Relaxed structures: ZnSe/AlP on GaAs0.33P0.67(110)

Each layer is strained to the substrate's lattice, and an alloy is one quasirandom cell.

Bulk ZnSe, strained in its (110) plane (ZnSe), relaxed in r2SCAN+rVV10:
{"group": "Imm2", "cell": {"a": 3.893, "b": 4.075, "c": 5.506}, "sites": [["Se", "2b", 0, 0.5, 0.2455], ["Zn", "2a", 0, 0, 0.0045]]}

Bulk AlP, strained in its (110) plane (AlP), relaxed in r2SCAN+rVV10:
{"group": "Imm2", "cell": {"a": 3.846, "b": 3.893, "c": 5.506}, "sites": [["Al", "2a", 0, 0, 0.2509], ["P", "2b", 0, 0.5, 0.4991]]}

A superlattice of the two layers (8 Al, 8 P, 8 Se and 8 Zn atoms), relaxed in r2SCAN:
32
Lattice="3.8933 0 0 0 5.506 0 0 0 31.683" pbc="T T T"
Zn 0 0.077 0.902
Se 1.947 4.083 1.012
Se 0 1.285 3.039
Zn 1.947 2.714 3.048
Se 1.947 4.045 5.085
Zn 0 5.474 5.084
Se 0 1.289 7.13
Zn 1.947 2.718 7.128
Se 1.947 4.043 9.172
Zn 0 5.472 9.175
Se 0 1.293 11.217
Zn 1.947 2.722 11.218
Se 1.947 4.039 13.263
Zn 0 5.467 13.253
Se 0 1.331 15.288
Zn 1.947 2.831 15.399
P 1.947 4.179 17.279
Al 0 5.495 17.323
P 0 1.437 19.186
Al 1.947 2.801 19.189
Al 0 0.042 21.108
P 1.947 4.182 21.114
P 0 1.429 23.028
Al 1.947 2.795 23.033
Al 0 0.042 24.949
P 1.947 4.182 24.954
P 0 1.429 26.868
Al 1.947 2.795 26.875
Al 0 0.047 28.793
P 1.947 4.19 28.797
P 0 1.425 30.705
Al 1.947 2.741 30.66
